Relaxed structures: Fm-3m ScAs(100) on Fddd TiGe2(111)

8 cells of ScAs(100) on 5 of TiGe2(111), with [01-1] along [2-1-1]; the film is strained by +2.5% and −1.1% in the plane and −0.1% along its normal. The learned potential PET-MAD placed the film on the substrate, for up to three pairs of terminations. DFT then relaxed up to 6 Å on each side of the interface, with the rest of the substrate held and the rest of the film rigid, and the same atoms of each slab alone.

The interface (40 As, 60 Ge, 40 Sc and 30 Ti atoms), relaxed in r2SCAN+rVV10:
170
Lattice="6.2376 4.8769 0 -12.3895 9.7539 0 0 0 38.4" pbc="T T F"
Ge 1.297 2.634 7.232
Ge -7.384 7.511 7.232
Ge -2.411 7.511 7.232
Ge 2.562 7.51 7.232
Ge -6.12 12.387 7.232
Ge -5.949 5.349 7.873
Ge -0.976 5.349 7.873
Ge 3.997 5.349 7.873
Ge -9.658 10.226 7.873
Ge -4.684 10.226 7.873
Ti -1.128 2.826 8.296
Ti -4.837 7.703 8.296
Ti 0.136 7.703 8.296
Ti -8.545 12.58 8.296
Ti -3.572 12.58 8.296
Ti -3.58 4.829 9.184
Ti 1.393 4.829 9.184
Ti -12.261 9.706 9.184
Ti -7.288 9.706 9.184
Ti -2.315 9.706 9.184
Ge 1.385 2.207 9.68
Ge -7.296 7.083 9.68
Ge -2.323 7.083 9.68
Ge 2.65 7.083 9.68
Ge -6.031 11.96 9.68
Ge -1.131 4.207 10.485
Ge 3.841 4.207 10.485
Ge -9.813 9.084 10.485
Ge -4.84 9.084 10.485
Ge 0.133 9.084 10.485
Ge -1.107 1.59 10.834
Ge -4.816 6.467 10.834
Ge 0.157 6.467 10.834
Ge -8.524 11.344 10.834
Ge -3.551 11.344 10.834
Ge -3.622 3.561 11.848
Ge 1.351 3.562 11.848
Ge -7.33 8.438 11.848
Ge -2.357 8.438 11.848
Ge -6.065 13.315 11.848
Ti -7.34 5.823 12.131
Ti -2.367 5.823 12.131
Ti 2.606 5.823 12.131
Ti -11.048 10.7 12.131
Ti -6.075 10.7 12.131
Ti -1.155 2.889 13.086
Ti -4.88 7.795 13.121
Ti 0.098 7.789 13.086
Ti -8.578 12.639 13.122
Ti -9.842 7.775 13.153
Ge 0.049 5.187 13.412
Ge 5.026 5.174 13.411
Ge -8.62 10.067 13.475
Ge -3.674 10.082 13.506
Ge -4.946 5.229 13.556
Ge 1.301 2.209 14.437
Ge -7.418 7.064 14.438
Ge -2.497 7.07 14.38
Ge 2.538 7.084 14.39
Ge -6.147 11.931 14.469
Ge -2.458 4.456 14.701
Ge 2.533 4.469 14.739
Ge -11.151 9.344 14.82
Ge -1.186 9.32 14.785
Ge -6.14 9.267 14.919
Ge -1.16 1.663 15.573
Ge 0.028 6.537 15.588
Ge -8.633 11.428 15.755
Ti -3.666 8.725 15.949
Ti -8.726 8.767 15.925
Ge -3.657 11.371 15.908
Ti -0.038 3.945 15.958
Ti 4.936 3.939 15.98
Ti 1.267 8.725 15.982
Ge -4.932 6.481 16.069
Ti -2.341 5.751 16.882
Ti 2.532 5.806 16.89
Ti -1.163 10.662 17.015
Ti -11.123 10.73 17.107
Ti -6.103 10.689 17.14
Ge -2.387 3.166 17.318
Ge -1.333 8.058 17.418
Ge -5.158 13.1 17.436
Ge 2.239 3.382 17.454
Ge -6.676 8.192 17.606
Ge 4.996 5.661 18.063
Ge 0.191 5.811 18.075
Ge -8.543 10.262 18.073
Ge -3.389 9.896 18.203
Ge -4.4 4.782 18.265
As -5.18 11.486 19.861
As 1.758 2.301 19.976
As -5.982 6.011 20.131
Sc -0.113 8.159 20.145
Sc 2.164 5.098 20.245
Sc -5.55 8.727 20.216
Sc -0.967 2.599 20.264
As -3.654 2.956 20.268
As -2.846 8.414 20.292
As -8.287 8.982 20.317
Sc -10.994 9.346 20.262
Sc -7.903 11.748 20.299
As 4.889 4.677 20.352
As -0.573 5.305 20.368
Sc -2.399 11.209 20.367
Sc -3.222 5.731 20.461
As -0.159 8.164 22.945
As -5.592 8.775 22.948
Sc 1.753 2.353 22.985
As -0.945 2.664 22.968
Sc -3.689 2.981 22.999
Sc 4.885 4.819 23.031
As 2.167 5.092 22.956
Sc -0.525 5.43 23.049
Sc -5.983 6.008 22.986
Sc -2.869 8.491 23.011
Sc -8.304 9.086 23.013
As -11.027 9.363 22.956
As -2.479 11.212 23
Sc -5.196 11.492 23.005
As -7.903 11.812 22.966
As -3.269 5.729 23.052
As 1.762 2.363 25.711
Sc -0.957 2.667 25.711
As -3.675 2.972 25.711
As 4.88 4.801 25.711
Sc 2.162 5.106 25.711
As -0.556 5.411 25.711
Sc -3.274 5.715 25.711
As -5.992 6.02 25.711
Sc -0.155 8.154 25.711
As -2.874 8.459 25.711
Sc -5.592 8.764 25.711
As -8.31 9.068 25.711
Sc -11.028 9.373 25.711
Sc -2.473 11.202 25.711
As -5.191 11.507 25.711
Sc -7.91 11.812 25.711
Sc 1.761 2.366 28.444
As -0.958 2.669 28.421
Sc -3.675 2.976 28.444
Sc 4.88 4.805 28.444
As 2.16 5.107 28.421
Sc -0.556 5.414 28.444
As -3.276 5.717 28.421
Sc -5.993 6.024 28.444
As -0.157 8.155 28.421
Sc -2.874 8.462 28.444
As -5.594 8.765 28.421
Sc -8.31 9.072 28.444
As -11.03 9.375 28.421
As -2.475 11.204 28.421
Sc -5.192 11.511 28.444
As -7.911 11.813 28.421
Sc -0.959 2.675 31.053
Sc 2.16 5.113 31.053
Sc -3.276 5.723 31.053
Sc -0.157 8.161 31.053
Sc -5.594 8.771 31.053
Sc -11.03 9.38 31.053
Sc -2.475 11.209 31.053
Sc -7.912 11.819 31.053
As 1.762 2.367 31.233
As -3.675 2.976 31.233
As 4.881 4.805 31.233
As -0.556 5.415 31.233
As -5.992 6.024 31.233
As -2.873 8.463 31.233
As -8.31 9.072 31.233
As -5.191 11.511 31.233

The strained slab of Fm-3m ScAs(100) alone (40 As and 40 Sc atoms), relaxed in r2SCAN+rVV10:
80
Lattice="6.2376 4.8769 0 -12.3895 9.7539 0 0 0 25.6" pbc="T T F"
As 1.706 2.354 7.279
As -3.731 2.962 7.278
As 4.825 4.793 7.278
As -0.612 5.401 7.278
As -6.048 6.012 7.279
As -2.929 8.451 7.279
As -8.366 9.06 7.279
As -5.247 11.498 7.279
Sc -1.016 2.659 7.458
Sc 2.103 5.1 7.458
Sc -3.331 5.71 7.459
Sc -0.213 8.149 7.459
Sc -5.65 8.758 7.459
Sc -11.085 9.37 7.458
Sc -2.532 11.196 7.459
Sc -7.967 11.806 7.458
Sc 1.705 2.352 10.064
As -1.014 2.656 10.091
Sc -3.733 2.961 10.065
Sc 4.824 4.791 10.066
As 2.105 5.095 10.09
Sc -0.613 5.4 10.064
As -3.331 5.704 10.091
Sc -6.05 6.01 10.064
As -0.213 8.143 10.091
Sc -2.931 8.448 10.065
As -5.649 8.752 10.091
Sc -8.367 9.058 10.066
As -11.085 9.362 10.091
As -2.53 11.191 10.091
Sc -5.25 11.497 10.064
As -7.967 11.801 10.091
As 1.707 2.35 12.8
Sc -1.011 2.655 12.8
As -3.729 2.96 12.8
As 4.826 4.788 12.8
Sc 2.108 5.093 12.8
As -0.611 5.398 12.8
Sc -3.329 5.703 12.8
As -6.047 6.008 12.8
Sc -0.21 8.141 12.8
As -2.928 8.446 12.8
Sc -5.647 8.751 12.8
As -8.365 9.056 12.8
Sc -11.083 9.361 12.8
Sc -2.528 11.19 12.8
As -5.246 11.494 12.8
Sc -7.964 11.799 12.8
Sc 1.707 2.354 15.533
As -1.013 2.656 15.51
Sc -3.73 2.963 15.533
Sc 4.825 4.792 15.533
As 2.106 5.095 15.51
Sc -0.611 5.402 15.533
As -3.331 5.704 15.51
Sc -6.047 6.011 15.533
As -0.212 8.143 15.51
Sc -2.929 8.45 15.533
As -5.648 8.752 15.51
Sc -8.365 9.059 15.533
As -11.085 9.362 15.51
As -2.53 11.191 15.51
Sc -5.246 11.498 15.533
As -7.966 11.801 15.51
Sc -1.013 2.662 18.142
Sc 2.106 5.101 18.142
Sc -3.331 5.71 18.142
Sc -0.212 8.149 18.142
Sc -5.649 8.758 18.142
Sc -11.085 9.368 18.142
Sc -2.53 11.197 18.142
Sc -7.966 11.806 18.142
As 1.707 2.354 18.322
As -3.729 2.964 18.322
As 4.826 4.793 18.322
As -0.61 5.402 18.322
As -6.047 6.012 18.322
As -2.928 8.45 18.322
As -8.364 9.06 18.322
As -5.246 11.498 18.322
